Relaxed surfaces of GeAsFe6 (P-6m2)

Miller indices refer to the conventional cell with roughly a = 5.2 Å, c = 4.2 Å. A slab's termination, or an adsorbate's site, needn't be the most stable one. Unless it was free, the lattice is the bulk crystal's, which may come from another functional.

A (10-10) slab (2 As, 12 Fe and 2 Ge atoms, net moment 28.7 μB), relaxed in RPBE with the first 8 atoms held:
16
Lattice="4.2919 0 0 0 5.2303 0 0 0 21.6893" pbc="T T F"
As 2.146 0 5.78
Fe 2.146 2.615 6.005
Fe 0 1.341 6.611
Fe 0 3.889 6.611
Fe 2.146 1.35 8.06
Fe 2.146 3.881 8.06
Ge 0 0 8.84
Fe 0 2.615 8.785
As 2.146 2.615 10.358
Fe 2.146 0 10.459
Fe 0 1.292 11.101
Fe 0 3.938 11.101
Fe 2.146 1.287 12.613
Fe 2.146 3.944 12.613
Fe 0 0 13.129
Ge 0 2.615 13.382

A (10-10) slab (2 As, 12 Fe and 2 Ge atoms, net moment 28.7 μB), relaxed in RPBE with the first 8 atoms held:
16
Lattice="4.2919 0 0 0 5.2303 0 0 0 21.6893" pbc="T T F"
Ge 0 2.615 5.793
Fe 0 0 6.006
Fe 2.146 1.27 6.585
Fe 2.146 3.96 6.585
Fe 0 1.26 8.058
Fe 0 3.97 8.058
Fe 2.146 0 8.791
As 2.146 2.615 8.84
Ge 0 0 10.342
Fe 0 2.615 10.433
Fe 2.146 1.316 11.127
Fe 2.146 3.914 11.127
Fe 0 1.336 12.584
Fe 0 3.894 12.584
Fe 2.146 2.615 13.164
As 2.146 0 13.415

A (10-10) slab with C added as an adsorbate (4 As, 1 C, 24 Fe and 4 Ge atoms, net moment 56.9 μB), relaxed in RPBE with the first 16 atoms held:
33
Lattice="4.2919 5.2303 0 -4.2919 5.2303 0 0 0 21.6893" pbc="T T F"
As -2.146 5.23 5.78
As 2.146 5.23 5.78
Fe -2.146 2.615 6.005
Fe 2.146 2.615 6.005
Fe 0 1.341 6.611
Fe 0 3.889 6.611
Fe 0 6.572 6.611
Fe 0 9.119 6.611
Fe -2.146 3.881 8.06
Fe 2.146 3.881 8.06
Fe -2.146 6.58 8.06
Fe 2.146 6.58 8.06
Ge 0 0 8.84
Fe 0 2.615 8.785
Ge 0 5.23 8.84
Fe 0 7.845 8.785
As 2.146 2.639 10.331
As 2.146 7.822 10.331
Fe 2.146 5.23 10.424
Fe -2.146 5.23 10.48
Fe -0.022 1.272 11.133
Fe 0.022 3.958 11.133
Fe 0.022 6.503 11.133
Fe -0.022 9.188 11.133
Fe -2.146 3.688 12.591
Fe -2.146 6.773 12.591
Fe 2.146 4.035 12.665
Fe 2.146 6.426 12.665
Fe -4.093 5.23 13.244
Fe -0.199 5.23 13.244
Ge 0 2.615 13.395
Ge 0 7.845 13.395
C -2.146 5.23 13.531

A (10-10) slab with C added as an adsorbate (4 As, 1 C, 24 Fe and 4 Ge atoms, net moment 57.2 μB), relaxed in RPBE with the first 16 atoms held:
33
Lattice="4.2919 5.2303 0 -4.2919 5.2303 0 0 0 21.6893" pbc="T T F"
Ge 0 2.615 5.793
Ge 0 7.845 5.793
Fe 0 0 6.006
Fe 0 5.23 6.006
Fe -2.146 3.96 6.585
Fe 2.146 3.96 6.585
Fe -2.146 6.501 6.585
Fe 2.146 6.501 6.585
Fe 0 1.26 8.058
Fe 0 3.97 8.058
Fe 0 6.491 8.058
Fe 0 9.2 8.058
As -2.146 2.615 8.84
As 2.146 2.615 8.84
Fe -2.146 5.23 8.791
Fe 2.146 5.23 8.791
Ge 0 5.25 10.321
Ge 0 10.44 10.321
Fe 0 7.845 10.411
Fe 0 2.615 10.472
Fe -2.166 3.906 11.164
Fe 2.166 3.906 11.164
Fe -2.126 6.555 11.164
Fe 2.126 6.555 11.164
Fe 0 1.081 12.579
Fe 0 4.149 12.578
Fe 0 6.649 12.642
Fe 0 9.042 12.642
Fe -1.943 2.615 13.261
Fe 1.943 2.615 13.261
As -2.146 5.23 13.463
As 2.146 5.23 13.463
C 0 2.615 13.553

A (10-10) slab with O added as an adsorbate (4 As, 24 Fe, 4 Ge and 1 O atoms, net moment 58.7 μB), relaxed in RPBE with the first 16 atoms held:
33
Lattice="4.2919 5.2303 0 -4.2919 5.2303 0 0 0 21.6893" pbc="T T F"
As -2.146 5.23 5.78
As 2.146 5.23 5.78
Fe -2.146 2.615 6.005
Fe 2.146 2.615 6.005
Fe 0 1.341 6.611
Fe 0 3.889 6.611
Fe 0 6.572 6.611
Fe 0 9.119 6.611
Fe -2.146 3.881 8.06
Fe 2.146 3.881 8.06
Fe -2.146 6.58 8.06
Fe 2.146 6.58 8.06
Ge 0 0 8.84
Fe 0 2.615 8.785
Ge 0 5.23 8.84
Fe 0 7.845 8.785
As 2.142 2.644 10.359
Fe -2.141 5.23 10.435
As 2.142 7.816 10.359
Fe 2.131 5.23 10.457
Fe -0.013 1.261 11.131
Fe -0.011 3.945 11.108
Fe -0.011 6.516 11.108
Fe -0.013 9.2 11.131
Fe -2.184 3.788 12.557
Fe -2.184 6.673 12.557
Fe 2.121 4.002 12.657
Fe 2.121 6.459 12.657
Fe -0.102 5.23 13.187
Fe -4.271 5.23 13.267
Ge -0.036 2.625 13.394
Ge -0.036 7.835 13.394
O -2.27 5.23 13.796

A (10-10) slab with O added as an adsorbate (4 As, 24 Fe, 4 Ge and 1 O atoms, net moment 58.7 μB), relaxed in RPBE with the first 16 atoms held:
33
Lattice="4.2919 5.2303 0 -4.2919 5.2303 0 0 0 21.6893" pbc="T T F"
Ge 0 2.615 5.793
Ge 0 7.845 5.793
Fe 0 0 6.006
Fe 0 5.23 6.006
Fe -2.146 3.96 6.585
Fe 2.146 3.96 6.585
Fe -2.146 6.501 6.585
Fe 2.146 6.501 6.585
Fe 0 1.26 8.058
Fe 0 3.97 8.058
Fe 0 6.491 8.058
Fe 0 9.2 8.058
As -2.146 2.615 8.84
As 2.146 2.615 8.84
Fe -2.146 5.23 8.791
Fe 2.146 5.23 8.791
Ge -0.003 5.248 10.332
Ge -0.003 10.443 10.332
Fe -0.004 7.845 10.426
Fe -0.002 2.615 10.455
Fe -2.168 3.901 11.15
Fe 2.156 3.904 11.148
Fe -2.136 6.556 11.148
Fe 2.124 6.56 11.15
Fe -0.019 1.159 12.538
Fe -0.019 4.072 12.538
Fe -0.015 6.628 12.633
Fe -0.015 9.063 12.633
Fe 1.995 2.615 13.238
Fe -2.043 2.615 13.251
As -2.164 5.233 13.415
As 2.128 5.228 13.415
O -0.036 2.615 13.813

A (10-10) slab (4 As, 24 Fe and 4 Ge atoms, net moment 57.5 μB), relaxed in RPBE with the first 16 atoms held:
32
Lattice="4.2919 5.2303 0 -4.2919 5.2303 0 0 0 21.6893" pbc="T T F"
As -2.146 5.23 5.78
As 2.146 5.23 5.78
Fe -2.146 2.615 6.005
Fe 2.146 2.615 6.005
Fe 0 1.341 6.611
Fe 0 3.889 6.611
Fe 0 6.572 6.611
Fe 0 9.119 6.611
Fe -2.146 3.881 8.06
Fe 2.146 3.881 8.06
Fe -2.146 6.58 8.06
Fe 2.146 6.58 8.06
Ge 0 0 8.84
Fe 0 2.615 8.785
Ge 0 5.23 8.84
Fe 0 7.845 8.785
As -2.146 2.615 10.358
As 2.146 2.615 10.358
Fe -2.146 5.23 10.467
Fe 2.146 5.23 10.465
Fe -0.001 1.293 11.103
Fe 0.001 3.938 11.103
Fe 0.001 6.523 11.103
Fe -0.001 9.168 11.103
Fe -2.146 3.941 12.617
Fe 2.146 3.943 12.617
Fe -2.146 6.519 12.617
Fe 2.146 6.517 12.617
Fe -4.29 5.23 13.131
Fe -0.002 5.23 13.131
Ge 0 2.615 13.383
Ge 0 7.845 13.383
